Relaxed structures from a DFT study of these cases:
- an O vacancy with 2 N in place of 2 O beside it near the interface of amorphous HfO2 on amorphous In2O3
- an O vacancy near the interface of amorphous HfO2 on amorphous In2O3

They can include metastable forms and reference structures, such as a clean host or a free molecule. Learned potentials proposed many of the starting structures, and made any amorphous part.

A periodic cell (Hf40In52N2O155, charge +2), relaxed in r2SCAN:
249
Lattice="11 0 0 0 11 0 0 0 26.2338" pbc="T T T"
O 10.927 9.511 0.038
Hf 5.359 5.506 0.166
O 9.546 7.226 0.336
Hf 7.758 8.235 0.268
O 5.866 9.498 0.267
O 10.99 4.599 0.381
In 9.844 0.248 0.607
O 1.127 0.857 0.559
O 7.744 0.911 0.735
O 3.8 6.578 0.688
In 1.713 5.792 0.81
O 2.749 3.736 0.992
O 2.836 9.686 1.158
In 0.79 2.925 1.349
In 5.771 0.384 1.393
O 3.822 1.312 1.588
In 4.427 8.391 1.56
O 8.702 9.473 1.712
O 9.948 2.01 1.841
In 7.972 2.868 1.978
O 5.595 4.748 1.99
O 6.644 7.54 1.966
In 10.657 8.45 1.985
O 1.396 7.362 2.298
In 2.177 0.191 2.458
O 6.124 2.11 2.631
In 4.229 3.156 2.637
O 0.983 4.825 2.851
O 8.271 4.681 3.107
O 0.237 10.264 3.15
O 5.683 10.191 3.232
O 1.394 2.003 3.269
In 6.556 5.972 3.412
In 7.509 9.025 3.408
O 4.263 7.595 3.546
In 10.154 5.458 3.625
O 9.729 7.554 3.759
In 10.348 1.436 3.86
In 2.409 6.547 3.912
O 8.308 1.91 4.034
O 3.497 4.585 4.131
In 6.366 0.933 4.507
O 2.725 10.577 4.515
O 4.307 2.043 4.585
In 1.587 3.662 4.601
O 10.44 3.486 4.759
O 7.027 7.527 4.85
In 4.306 9.12 5.006
O 7.888 10.336 4.98
In 0.865 9.662 5.109
In 8.282 3.606 5.33
O 6.393 4.95 5.28
O 2.314 8.114 5.5
O 1.273 5.642 5.553
O 10.764 0.538 5.69
O 9.181 5.534 5.694
In 4.762 3.738 5.751
In 8.943 7.567 5.854
In 3.202 0.946 6.095
O 6.698 2.42 6.103
O 5.14 10.792 6.169
O 1.822 2.654 6.442
O 10.387 8.949 6.508
In 9.049 10.674 6.611
In 6.104 6.402 6.816
In 10.772 4.887 6.926
O 4.711 8.05 6.918
In 2.686 6.771 7.149
O 4.248 5.275 7.179
O 4.209 2.418 7.414
O 9.646 3.085 7.421
In 0.32 1.627 7.515
O 7.471 7.886 7.587
O 1.882 10.944 7.564
In 5.992 1.396 7.735
O 7.49 10.901 8.013
O 1.56 5.065 8.144
O 10.192 6.547 8.131
In 5.875 9.412 8.07
O 10.177 0.093 8.414
O 7.271 5.161 8.429
In 2.904 3.596 8.496
In 0.403 9.263 8.579
O 1.816 7.716 8.812
O 4.635 0.049 8.909
In 8.543 3.41 9.24
In 8.471 6.925 9.215
O 1.413 2.227 9.359
O 6.577 2.393 9.475
In 2.6 0.425 9.563
In 0.623 6.045 9.718
O 9.662 8.802 9.736
O 4.954 6.711 9.846
In 5.87 4.599 9.866
In 8.663 10.729 9.925
O 10.181 4.489 9.964
O 3.993 3.978 10.224
O 6.556 9.728 10.197
O 1.432 9.96 10.424
O 9.257 1.815 10.608
In 5.545 0.711 10.718
In 0.165 2.989 11.039
N 4.212 7.05 11.147
O 3.591 1.031 11.317
O 7.399 4.203 11.286
N 7.991 7.05 11.274
In 2.416 8.376 11.332
O 1.554 4.691 11.433
In 6.138 8.009 11.375
O 0.627 7.181 11.474
In 9.763 8.241 11.863
In 3.541 5.172 11.977
O 8.93 10.243 12.019
O 6.72 0.936 12.322
In 8.093 2.503 12.336
O 0.856 1.737 12.636
O 9.967 3.932 12.823
In 8.123 5.531 12.847
In 3.007 2.138 12.985
In 0.345 5.556 13.021
O 4.443 3.623 13.065
In 10.498 0.074 13.172
O 5.786 8.904 13.212
O 3.051 8.818 13.306
O 0.093 9.133 13.396
O 9.671 6.831 13.508
In 7.302 10.261 13.46
O 9.244 1.602 13.919
O 7.171 3.398 14.087
O 4.025 6.016 14.116
O 1.538 3.972 14.159
O 6.821 5.937 14.446
O 3.604 0.905 14.505
Hf 0.085 2.669 14.608
In 2.189 10.269 14.557
Hf 4.478 8.073 14.682
Hf 5.412 4.294 14.779
O 0.855 6.466 14.831
O 8.662 9.214 14.812
O 0.558 0.576 14.999
O 6.916 0.41 15.188
Hf 10.477 8.061 15.158
Hf 7.948 2.243 15.622
O 9.646 3.669 15.634
Hf 2.468 5.499 15.559
O 1.232 8.86 15.744
O 6.104 8.322 15.796
O 3.583 3.8 15.868
O 3.837 9.725 15.906
Hf 4.877 0.584 16.142
O 5.908 2.625 16.219
O 9.286 6.537 16.289
O 3.363 7.179 16.303
Hf 7.196 6.834 16.366
O 9.184 0.879 16.541
O 0.874 2.444 16.551
O 5.732 5.356 16.613
Hf 8.11 10.124 16.568
O 10.109 9.484 16.965
Hf 9.392 4.755 17.317
Hf 0.126 0.711 17.366
O 1.792 5.044 17.388
Hf 2.297 8.516 17.405
O 6.18 10.634 17.429
O 8.034 3.232 17.488
O 3.67 1.143 17.582
Hf 2.573 3.088 17.629
O 7.843 8.362 17.718
O 1.568 10.383 17.909
Hf 6.238 4.013 17.975
O 7.636 5.633 18.218
O 0.689 7.487 18.155
O 4.401 3.443 18.516
O 10.632 4.438 18.783
Hf 9.942 8.597 18.826
O 8.433 10.39 18.797
O 1.525 1.657 18.901
O 10.127 1.485 19.015
Hf 6.541 9.645 19.12
O 3.239 9.002 19.21
Hf 2.944 0.121 19.384
Hf 1.233 5.807 19.399
O 5.852 7.806 19.436
O 2.138 3.861 19.628
O 3.175 6.236 19.614
O 9.069 7.16 19.899
O 4.983 10.737 19.888
Hf 0.259 2.891 20.112
O 6.135 4.466 20.066
Hf 7.15 6.381 20.25
O 10.482 9.855 20.264
Hf 8.946 0.572 20.412
Hf 4.097 3.64 20.496
O 7.215 1.766 20.581
Hf 4.05 7.623 20.585
O 0.527 7.396 20.695
O 3.666 1.679 20.784
O 7.186 10.193 21.053
O 0.314 4.893 21.184
O 1.946 10.694 21.193
O 9.596 2.452 21.305
O 8.45 5.104 21.303
Hf 5.644 0.748 21.538
O 5.505 6.628 21.624
Hf 7.471 3.452 21.817
Hf 0.859 9.067 21.778
Hf 9.9 6.515 21.863
O 1.099 2.428 21.972
O 3.218 4.691 21.952
O 7.833 7.559 22.004
O 5.391 2.835 22.13
O 2.791 7.984 22.117
O 9.329 0.09 22.355
O 10.027 8.502 22.68
O 4.274 10.872 22.714
Hf 2.495 1.028 22.806
Hf 8.057 9.531 22.882
Hf 1.329 4.415 23.017
O 6.513 4.733 23.238
Hf 10.255 1.732 23.254
O 0.544 6.385 23.304
O 6.794 0.281 23.489
O 8.24 2.723 23.478
Hf 6.636 6.734 23.489
Hf 4.462 4.361 23.565
O 6.21 8.768 23.684
O 0.83 0.525 23.775
O 2.998 2.788 23.796
O 9.054 6.286 23.938
O 1.182 8.962 23.874
O 10.771 3.599 23.992
Hf 2.662 7.27 24.097
O 4.694 6.34 24.211
O 2.557 5.21 24.431
Hf 5.062 10.269 24.533
Hf 10.484 7.854 24.741
O 3.159 0.397 24.849
O 8.616 9.034 24.829
O 3.567 8.884 24.944
O 9.376 1.074 24.99
Hf 7.449 1.743 25.074
In 9.421 4.689 25.273
O 4.964 3.806 25.469
O 5.507 1.098 25.561
O 6.87 6.598 25.633
Hf 1.835 10.057 25.591
O 1.302 7.332 25.675
In 3.529 2.212 25.863
O 7.894 3.543 26.137

A periodic cell (Hf40In52N2O155, charge +2), relaxed in r2SCAN:
249
Lattice="11 0 0 0 11 0 0 0 26.2338" pbc="T T T"
O 10.884 9.504 0.015
Hf 7.697 8.165 0.237
Hf 5.446 5.555 0.277
O 9.504 7.209 0.336
O 5.818 9.504 0.255
O 10.913 4.588 0.429
O 1.047 0.864 0.534
In 9.804 0.23 0.645
O 3.773 6.525 0.562
O 7.706 0.875 0.741
In 1.704 5.741 0.747
O 2.67 3.719 0.987
O 2.783 9.734 1.105
In 0.723 2.897 1.329
In 5.697 0.384 1.376
In 4.288 8.348 1.455
O 3.756 1.325 1.579
O 6.412 7.295 1.678
O 8.626 9.393 1.685
O 9.867 2.014 1.862
In 10.662 8.396 1.928
In 7.892 2.896 2.008
O 5.511 4.685 2.06
O 1.476 7.396 2.155
In 2.095 0.202 2.428
O 6.059 2.076 2.623
In 4.148 3.136 2.667
O 0.965 4.903 2.877
O 8.14 4.725 3.126
O 0.143 10.28 3.056
O 1.336 2.028 3.248
O 5.568 10.21 3.223
In 7.424 9.194 3.334
In 6.349 6.018 3.455
O 4.209 7.54 3.453
In 10.064 5.426 3.575
O 9.936 7.539 3.775
In 10.264 1.498 3.884
In 2.304 6.542 3.852
O 8.216 2.002 4.069
O 3.457 4.57 4.16
In 6.294 0.992 4.536
O 7.071 7.62 4.546
O 2.639 10.602 4.46
O 4.303 2.051 4.635
In 1.525 3.689 4.599
O 10.381 3.515 4.727
In 4.183 9.111 4.878
In 0.729 9.662 5.016
O 7.806 10.444 4.953
In 8.172 3.684 5.358
O 6.294 5.069 5.414
O 2.161 8.139 5.374
O 1.255 5.66 5.59
O 10.673 0.536 5.666
O 9.143 5.55 5.655
In 8.855 7.576 5.707
In 4.702 3.754 5.821
In 3.135 0.952 6.066
O 6.629 2.445 6.192
O 5.04 10.759 6.189
O 1.804 2.662 6.389
O 10.291 8.965 6.48
In 8.934 10.672 6.63
O 4.534 7.954 6.662
In 10.702 4.965 6.927
In 5.915 6.36 7.148
In 2.533 6.815 7.072
O 4.073 5.234 7.26
O 7.469 7.858 7.279
O 9.642 3.136 7.415
O 1.849 0.002 7.507
In 0.308 1.666 7.483
O 4.141 2.397 7.55
In 5.929 1.341 7.802
In 5.692 9.333 7.888
O 7.366 10.786 8.071
O 1.447 5.098 8.171
O 9.977 6.471 8.249
O 10.075 0.189 8.364
In 0.264 9.32 8.481
In 2.918 3.758 8.562
O 7.196 5.098 8.579
O 1.648 7.752 8.771
O 4.703 10.953 9.042
In 8.637 3.471 9.248
In 8.168 7.083 9.156
O 5.714 7.673 9.182
O 1.459 2.31 9.337
In 2.672 0.508 9.46
O 6.578 2.387 9.544
In 0.479 6.082 9.723
O 9.478 8.862 9.666
In 8.66 10.846 9.976
In 5.959 4.367 10.103
O 10.221 4.437 10.136
O 4 4.648 10.184
O 1.271 10.185 10.171
O 9.253 1.87 10.625
In 5.58 0.891 10.868
O 6.758 10.149 10.869
In 0.281 2.929 11.095
O 3.601 1.316 11.21
In 5.819 8.226 11.213
N 7.688 7.131 11.28
In 1.892 8.656 11.341
O 7.477 4.286 11.469
O 1.563 4.85 11.484
O 0.308 7.253 11.466
In 9.443 8.22 11.775
N 3.697 7.689 11.914
In 3.485 5.434 12.113
O 9.133 10.277 12.076
In 8.289 2.642 12.45
O 6.688 1.307 12.55
O 0.975 1.752 12.724
O 10.151 3.8 12.929
In 3.057 2.25 13.021
O 4.536 3.721 12.993
In 0.241 5.576 13.007
In 7.827 5.795 12.953
O 1.027 9.595 13.015
In 7.284 10.407 13.209
O 3.463 8.284 13.259
O 5.991 8.816 13.271
O 9.588 6.912 13.55
In 10.484 10.861 13.533
O 9.315 1.575 13.992
O 1.665 3.979 14.179
O 4.063 5.906 14.214
O 7.33 3.644 14.259
O 3.715 0.88 14.43
In 2.351 10.234 14.497
Hf 0.199 2.653 14.582
O 6.54 6.18 14.565
Hf 4.869 7.886 14.739
O 9.136 9.394 14.657
Hf 5.414 4.256 14.826
O 0.816 6.373 14.859
O 7.023 0.294 15.149
O 0.654 0.57 15.14
Hf 10.463 7.899 15.359
Hf 8.02 2.157 15.624
Hf 2.5 5.466 15.575
O 1.249 8.821 15.638
O 9.733 3.569 15.696
O 4.019 9.624 15.715
O 6.529 8.458 15.843
O 3.645 3.761 15.903
Hf 4.975 0.532 16.104
O 5.954 2.509 16.185
O 9.225 6.416 16.31
O 3.463 7.149 16.334
Hf 8.148 9.992 16.53
O 9.235 0.756 16.566
O 0.962 2.485 16.583
Hf 7.233 6.78 16.608
O 5.797 5.255 16.721
O 10.057 9.179 16.984
Hf 0.203 0.761 17.349
Hf 2.297 8.469 17.335
Hf 9.421 4.61 17.354
O 1.88 5.009 17.419
O 6.256 10.624 17.443
O 3.691 1.025 17.525
O 8.074 3.102 17.524
Hf 2.643 3.05 17.655
O 7.883 8.272 17.881
O 1.518 10.325 17.894
Hf 6.297 3.889 18.052
O 0.725 7.397 18.052
O 7.707 5.508 18.322
O 4.476 3.284 18.563
O 10.698 4.387 18.779
O 8.507 10.35 18.783
O 1.582 1.621 18.909
Hf 10.019 8.542 18.939
O 10.165 1.499 19.018
O 3.242 8.973 19.118
Hf 6.601 9.618 19.13
Hf 2.971 0.072 19.365
Hf 1.285 5.771 19.377
O 5.86 7.772 19.385
O 2.194 3.828 19.642
O 3.203 6.221 19.618
O 4.991 10.649 19.917
O 9.081 7.127 19.953
Hf 0.303 2.862 20.13
O 6.136 4.431 20.105
Hf 7.152 6.359 20.285
O 10.505 9.89 20.318
Hf 8.985 0.557 20.406
Hf 4.134 3.593 20.54
Hf 4.054 7.648 20.542
O 7.231 1.754 20.579
O 0.505 7.443 20.567
O 3.698 1.628 20.79
O 7.226 10.181 21.044
O 0.341 4.882 21.159
O 1.974 10.668 21.185
O 9.631 2.431 21.323
O 8.465 5.072 21.316
Hf 5.666 0.713 21.549
O 5.489 6.642 21.568
Hf 7.476 3.431 21.842
Hf 0.882 9.052 21.78
Hf 9.928 6.48 21.86
O 1.135 2.413 21.977
O 3.246 4.67 21.967
O 7.821 7.534 22.018
O 2.79 8.001 22.076
O 5.407 2.787 22.162
O 9.322 0.092 22.376
O 10.026 8.478 22.658
O 4.277 10.86 22.719
Hf 2.522 1.02 22.802
Hf 8.065 9.521 22.885
Hf 1.359 4.405 23.006
O 6.486 4.747 23.196
O 0.662 6.417 23.179
Hf 10.264 1.721 23.277
Hf 6.536 6.764 23.441
O 6.796 0.286 23.49
O 8.262 2.753 23.519
Hf 4.463 4.368 23.616
O 6.177 8.795 23.652
O 0.846 0.512 23.779
O 3.015 2.785 23.799
O 9.205 6.246 23.925
O 1.161 8.965 23.863
O 10.807 3.592 23.998
O 4.625 6.387 24.101
Hf 2.628 7.257 24.072
O 2.537 5.188 24.457
Hf 5.034 10.27 24.547
Hf 10.459 7.843 24.728
O 8.578 8.992 24.811
O 3.156 0.422 24.85
O 3.518 8.896 24.933
O 9.377 1.067 25.01
Hf 7.445 1.727 25.091
In 9.395 4.644 25.261
O 4.961 3.881 25.53
O 6.912 6.538 25.484
Hf 1.781 10.106 25.539
O 5.486 1.127 25.553
O 1.236 7.271 25.626
In 3.53 2.252 25.865
O 7.853 3.536 26.158

A periodic cell (Hf40In52N2O155, charge +2), relaxed in r2SCAN:
249
Lattice="11 0 0 0 11 0 0 0 26.2338" pbc="T T T"
O 10.93 9.546 0.045
Hf 5.353 5.55 0.133
Hf 7.749 8.274 0.248
O 9.548 7.246 0.316
O 5.878 9.533 0.262
O 0.015 4.645 0.414
In 9.859 0.277 0.648
O 1.121 0.916 0.559
O 3.82 6.628 0.701
O 7.751 0.933 0.774
In 1.746 5.835 0.791
O 2.756 3.793 1.003
O 2.851 9.755 1.149
In 5.747 0.433 1.385
In 0.796 2.966 1.364
O 3.813 1.385 1.604
In 4.418 8.441 1.597
O 8.695 9.435 1.741
O 9.944 2.047 1.881
O 5.631 4.746 1.939
In 7.974 2.916 1.987
O 6.608 7.581 1.96
In 10.659 8.435 1.983
O 1.453 7.42 2.243
In 2.146 0.245 2.445
O 6.124 2.137 2.66
In 4.237 3.234 2.654
O 8.44 4.842 2.759
O 1.065 4.887 2.915
O 0.185 10.314 3.078
O 5.576 10.221 3.191
O 1.381 2.057 3.281
In 6.74 5.923 3.273
In 7.407 9.11 3.382
O 4.234 7.676 3.596
In 10.198 5.423 3.658
In 10.322 1.534 3.904
In 2.387 6.588 3.902
O 10.018 7.553 3.915
O 8.292 2.133 4.114
O 3.563 4.664 4.195
In 6.301 1.023 4.514
O 2.579 10.671 4.527
O 4.232 2.139 4.61
In 1.688 3.681 4.631
O 7.222 7.512 4.759
O 7.839 10.505 4.842
O 10.549 3.516 4.871
In 4.153 9.258 4.975
In 0.726 9.64 5.02
O 6.448 4.905 5.145
O 2.217 8.176 5.47
O 1.38 5.657 5.636
O 10.659 0.537 5.687
In 8.306 3.541 5.657
O 9.184 5.455 5.671
In 4.835 3.73 5.831
In 9.087 7.463 5.951
In 3.115 0.999 6.121
O 5.007 10.923 6.065
O 6.644 2.378 6.254
In 6.056 6.623 6.328
O 1.776 2.678 6.533
O 10.332 9.004 6.539
In 8.916 10.629 6.573
O 4.621 8.113 6.807
In 10.839 4.817 6.924
In 2.65 6.831 7.128
O 4.467 5.372 7.212
In 0.212 1.595 7.532
O 4.223 2.414 7.529
O 9.591 3.097 7.498
O 7.356 7.665 7.607
O 1.773 10.982 7.617
In 5.912 1.129 7.766
O 7.312 10.509 7.892
O 10.178 6.548 7.998
O 1.642 5.082 8.173
O 9.984 0.12 8.397
O 7.385 4.954 8.415
In 5.739 9.092 8.364
In 2.785 3.46 8.593
In 0.289 9.309 8.599
O 1.735 7.773 8.768
O 4.519 10.842 8.966
In 5.528 5.146 9.159
In 8.489 6.782 9.197
O 1.3 2.199 9.405
In 8.433 3.37 9.441
In 2.523 0.397 9.599
O 6.934 1.633 9.559
O 4.701 7.111 9.58
In 0.64 6.084 9.689
O 9.552 8.777 9.708
In 8.461 10.803 9.882
O 10.166 4.581 9.963
O 4.104 4.116 10.09
O 6.493 9.64 10.338
O 1.312 9.983 10.475
In 5.462 0.56 10.802
O 9.365 1.812 10.75
N 4.193 7.2 11.011
In 0.123 3.06 11.084
N 7.954 6.941 11.244
O 3.537 1.162 11.273
O 7.424 4.059 11.254
O 1.638 4.731 11.401
O 0.604 7.21 11.449
In 2.341 8.446 11.411
In 6.155 7.924 11.543
In 9.69 8.246 11.822
In 3.652 5.221 11.886
O 8.847 10.255 11.996
In 7.953 2.381 12.337
O 6.544 0.875 12.473
O 0.871 1.774 12.637
In 8.176 5.399 12.807
O 10.05 3.982 12.868
In 10.492 0.133 13.04
In 2.991 2.226 13.019
O 4.459 3.682 13.037
In 0.395 5.602 12.986
O 3.019 8.911 13.325
O 5.758 8.905 13.288
O 0.012 9.17 13.354
O 9.663 6.84 13.464
In 7.304 10.239 13.52
O 9.222 1.619 13.9
O 7.183 3.433 14.084
O 1.574 3.968 14.149
O 4.016 6.085 14.061
O 6.853 5.966 14.393
O 3.603 0.962 14.516
Hf 0.074 2.694 14.584
In 2.16 10.353 14.594
Hf 4.428 8.12 14.729
Hf 5.431 4.346 14.751
O 0.87 6.496 14.793
O 8.594 9.145 14.88
O 0.503 0.599 14.96
Hf 10.466 8.071 15.108
O 6.933 0.432 15.227
Hf 2.468 5.51 15.538
Hf 7.953 2.277 15.625
O 9.647 3.691 15.638
O 1.21 8.88 15.723
O 3.606 3.843 15.857
O 6.034 8.317 15.856
O 3.801 9.774 15.931
Hf 4.883 0.633 16.148
O 5.91 2.658 16.21
O 9.324 6.566 16.279
Hf 7.222 6.876 16.317
O 3.334 7.193 16.308
O 0.888 2.453 16.53
O 9.185 0.93 16.553
O 5.755 5.4 16.572
Hf 8.12 10.174 16.603
O 10.124 9.568 16.987
Hf 9.397 4.787 17.313
Hf 0.117 0.739 17.366
O 1.771 5.063 17.363
Hf 2.275 8.552 17.397
O 6.165 10.656 17.441
O 8.029 3.27 17.49
O 3.683 1.188 17.594
Hf 2.567 3.116 17.621
O 7.862 8.392 17.72
O 1.586 10.427 17.886
Hf 6.233 4.061 17.951
O 7.637 5.679 18.19
O 0.679 7.517 18.157
O 4.394 3.502 18.501
O 10.627 4.463 18.787
Hf 9.932 8.623 18.814
O 8.416 10.43 18.808
O 1.522 1.687 18.9
O 10.127 1.51 19.024
Hf 6.531 9.672 19.128
O 3.222 9.023 19.209
Hf 2.941 0.151 19.382
Hf 1.226 5.834 19.396
O 5.85 7.831 19.439
O 2.132 3.89 19.619
O 3.173 6.252 19.61
O 9.079 7.173 19.895
O 4.972 10.755 19.902
O 6.143 4.499 20.047
Hf 0.257 2.919 20.117
Hf 7.157 6.406 20.233
O 10.478 9.876 20.256
Hf 8.943 0.606 20.421
Hf 4.095 3.681 20.483
O 7.213 1.795 20.588
Hf 4.048 7.643 20.576
O 0.536 7.417 20.698
O 3.669 1.717 20.772
O 7.18 10.227 21.061
O 0.311 4.919 21.187
O 1.941 10.734 21.194
O 9.594 2.486 21.311
O 8.443 5.136 21.31
Hf 5.638 0.782 21.538
O 5.506 6.642 21.621
Hf 7.472 3.48 21.822
Hf 0.857 9.097 21.764
O 3.209 4.719 21.949
Hf 9.901 6.543 21.862
O 1.092 2.459 21.983
O 7.832 7.597 21.993
O 5.386 2.876 22.121
O 2.797 8.017 22.109
O 9.336 0.12 22.362
O 10.028 8.532 22.673
O 4.271 10.913 22.721
Hf 2.491 1.063 22.813
Hf 8.055 9.563 22.881
Hf 1.321 4.447 23.026
Hf 10.251 1.769 23.271
O 6.52 4.754 23.25
O 0.545 6.419 23.303
O 6.79 0.302 23.496
O 8.232 2.717 23.47
Hf 6.646 6.758 23.473
Hf 4.463 4.389 23.553
O 6.216 8.789 23.696
O 0.836 0.566 23.798
O 2.992 2.825 23.799
O 9.054 6.323 23.935
O 1.184 9.005 23.86
O 10.757 3.644 24.01
Hf 2.665 7.31 24.084
O 4.701 6.368 24.214
O 2.558 5.249 24.434
Hf 5.069 10.302 24.537
Hf 10.488 7.896 24.732
O 8.625 9.078 24.83
O 3.167 0.438 24.86
O 3.564 8.922 24.934
O 9.388 1.098 25.016
Hf 7.468 1.767 25.09
In 9.429 4.761 25.324
O 4.955 3.839 25.456
O 5.516 1.136 25.57
O 6.886 6.624 25.628
Hf 1.835 10.095 25.581
O 1.308 7.376 25.659
In 3.527 2.257 25.87
O 7.91 3.556 26.122

A periodic cell (Hf40In52N2O155, charge +3, net moment 1 μB), relaxed in r2SCAN:
249
Lattice="11 0 0 0 11 0 0 0 26.2338" pbc="T T T"
O 10.9 9.46 0.044
Hf 5.44 5.469 0.209
Hf 7.732 8.198 0.215
O 5.865 9.474 0.237
O 9.53 7.156 0.288
O 10.992 4.549 0.482
In 9.792 0.175 0.59
O 1.109 0.768 0.557
In 1.823 5.66 0.587
O 7.728 0.876 0.727
O 3.854 6.517 0.67
O 2.723 3.661 0.991
O 2.767 9.558 1.203
In 0.778 2.785 1.257
In 5.763 0.342 1.38
O 3.809 1.254 1.591
In 4.452 8.35 1.555
O 8.664 9.381 1.698
O 9.931 1.919 1.838
O 6.587 7.426 1.867
In 7.968 2.831 1.992
O 5.59 4.635 1.999
In 10.625 8.385 1.96
O 1.444 7.247 2.193
In 2.162 0.139 2.463
O 6.129 2.027 2.644
In 4.218 3.086 2.681
O 8.346 4.745 2.806
O 1.119 5.095 2.903
O 0.243 10.177 3.129
O 1.411 2.025 3.216
O 5.61 10.099 3.164
In 6.635 5.848 3.347
In 7.416 8.976 3.352
O 4.265 7.561 3.531
In 10.15 5.33 3.585
O 9.87 7.441 3.735
In 10.338 1.409 3.855
In 2.485 6.482 3.945
O 8.308 2.004 4.084
O 3.545 4.528 4.192
In 6.372 0.912 4.508
O 2.692 10.562 4.496
O 4.317 2.032 4.614
O 10.527 3.445 4.635
In 1.645 3.623 4.651
O 7.099 7.409 4.72
O 7.912 10.353 4.825
In 4.275 9.102 4.983
In 0.868 9.623 5.123
O 6.497 4.801 5.223
O 2.309 8.061 5.452
In 8.353 3.479 5.588
O 10.696 0.468 5.667
O 9.283 5.411 5.693
O 1.373 5.561 5.664
In 9.029 7.447 5.743
In 4.861 3.63 5.853
O 5.104 10.801 6.039
In 3.203 0.898 6.091
O 6.718 2.275 6.235
O 1.835 2.566 6.47
O 10.396 8.862 6.481
In 6.165 6.374 6.632
In 8.987 10.508 6.562
O 4.731 7.968 6.799
In 10.838 4.854 7.043
In 2.733 6.686 7.124
O 4.415 5.21 7.231
O 9.688 3 7.375
O 7.634 7.698 7.371
In 0.309 1.486 7.508
O 4.267 2.273 7.535
O 1.844 10.847 7.49
In 5.974 1.03 7.726
O 7.406 10.456 7.916
O 1.67 4.966 8.202
O 10.251 6.536 8.215
O 7.46 4.88 8.269
In 5.878 8.984 8.303
O 10.084 10.977 8.393
In 2.908 3.416 8.576
In 0.252 9.055 8.592
O 1.8 7.649 8.725
O 4.595 10.704 8.914
In 8.396 6.815 9.147
In 8.548 3.27 9.27
O 5.9 7.006 9.333
O 1.427 2.064 9.366
In 2.571 0.188 9.491
O 6.951 1.647 9.508
In 5.873 4.877 9.579
In 0.715 5.979 9.742
O 10.279 4.353 9.831
O 9.466 8.697 9.78
In 8.525 10.762 9.885
O 4.1 4.157 10.148
O 6.585 9.62 10.367
O 1.267 9.881 10.414
In 5.519 0.474 10.729
O 9.353 1.762 10.723
In 0.194 2.921 11.025
O 7.334 4.116 11.056
O 3.567 0.979 11.204
N 7.855 6.765 11.317
In 5.925 7.838 11.346
O 1.563 4.636 11.434
O 0.5 7.114 11.47
N 3.802 7.241 11.457
In 9.701 8.244 11.847
In 2.037 8.556 11.815
In 3.526 5.19 11.949
O 8.874 10.22 12.022
In 7.959 2.426 12.252
O 6.56 0.902 12.418
O 0.897 1.772 12.694
O 9.906 4.008 12.797
In 3.076 2.068 12.892
In 8.145 5.366 12.977
In 0.307 5.559 13.007
O 4.368 3.666 13.081
In 10.444 0.088 13.17
O 5.811 8.752 13.214
O 0.197 9.156 13.243
O 9.587 6.927 13.488
O 3.09 9.068 13.512
In 7.237 10.209 13.457
O 9.217 1.662 13.874
O 7.151 3.475 13.983
O 1.447 4.086 14.226
O 4.053 6.077 14.18
O 6.849 5.949 14.528
O 3.626 1.012 14.555
Hf 0.075 2.703 14.611
O 0.865 6.591 14.731
Hf 5.358 4.37 14.797
Hf 4.476 8.141 14.758
O 8.747 9.34 14.78
In 2.198 10.448 14.789
O 0.463 0.595 15.024
O 6.912 0.442 15.179
Hf 10.469 8.108 15.151
Hf 7.936 2.297 15.566
O 9.62 3.73 15.594
Hf 2.426 5.562 15.559
O 6.146 8.413 15.815
O 1.2 8.908 15.758
O 3.554 3.884 15.885
O 3.865 9.806 16.029
Hf 4.904 0.661 16.184
O 5.9 2.701 16.171
O 9.305 6.604 16.279
O 3.327 7.244 16.332
Hf 7.193 6.879 16.393
O 9.148 0.966 16.54
O 0.857 2.472 16.547
Hf 8.112 10.196 16.57
O 5.695 5.429 16.65
O 10.11 9.589 16.988
Hf 9.393 4.793 17.303
Hf 0.081 0.757 17.392
O 8.016 3.293 17.44
O 1.723 5.098 17.374
Hf 2.262 8.562 17.44
O 6.213 10.733 17.458
O 3.67 1.231 17.603
Hf 2.547 3.145 17.637
O 7.868 8.418 17.725
O 1.587 10.464 17.866
Hf 6.226 4.066 17.975
O 7.648 5.677 18.21
O 0.651 7.537 18.165
O 4.379 3.519 18.515
O 10.601 4.47 18.794
Hf 9.906 8.647 18.823
O 8.429 10.442 18.807
O 1.496 1.707 18.91
O 10.095 1.54 19.031
Hf 6.538 9.694 19.127
O 3.195 9.053 19.23
Hf 2.931 0.18 19.385
Hf 1.201 5.849 19.407
O 5.846 7.847 19.408
O 2.118 3.912 19.632
O 3.147 6.28 19.602
O 9.069 7.191 19.904
O 4.966 10.767 19.892
Hf 0.237 2.934 20.129
O 6.133 4.501 20.057
Hf 7.15 6.418 20.236
O 10.479 9.891 20.261
Hf 8.928 0.612 20.43
Hf 4.078 3.695 20.499
O 7.199 1.798 20.588
Hf 4.04 7.665 20.559
O 0.529 7.417 20.706
O 3.658 1.73 20.768
O 7.174 10.224 21.056
O 0.289 4.915 21.199
O 1.93 10.745 21.192
O 9.581 2.489 21.323
O 8.431 5.136 21.299
Hf 5.622 0.785 21.539
O 5.495 6.651 21.584
Hf 7.46 3.482 21.821
Hf 0.851 9.102 21.766
Hf 9.895 6.534 21.861
O 1.084 2.47 21.994
O 3.195 4.726 21.991
O 7.822 7.586 22
O 5.371 2.87 22.128
O 2.798 8.033 22.096
O 9.318 0.117 22.366
O 10.024 8.522 22.67
O 4.255 10.908 22.717
Hf 2.463 1.044 22.821
Hf 8.05 9.552 22.881
Hf 1.308 4.43 23.041
O 6.495 4.745 23.239
Hf 10.234 1.771 23.271
O 0.587 6.416 23.291
Hf 6.583 6.753 23.44
O 6.777 0.293 23.492
O 8.215 2.724 23.474
Hf 4.458 4.356 23.581
O 6.199 8.782 23.677
O 0.802 0.555 23.776
O 2.999 2.79 23.817
O 9.109 6.289 23.923
O 1.179 8.987 23.861
O 10.754 3.636 24.043
O 4.644 6.354 24.135
Hf 2.662 7.28 24.052
O 2.509 5.206 24.524
Hf 5.047 10.274 24.52
Hf 10.487 7.853 24.715
O 8.619 9.044 24.823
O 3.134 0.369 24.874
O 3.562 8.87 24.938
O 9.367 1.094 25.005
Hf 7.441 1.756 25.075
In 9.41 4.756 25.363
O 4.964 3.815 25.483
O 5.494 1.099 25.562
O 6.881 6.569 25.554
Hf 1.83 10.002 25.609
O 1.315 7.353 25.664
In 3.562 2.184 25.864
O 7.873 3.548 26.141
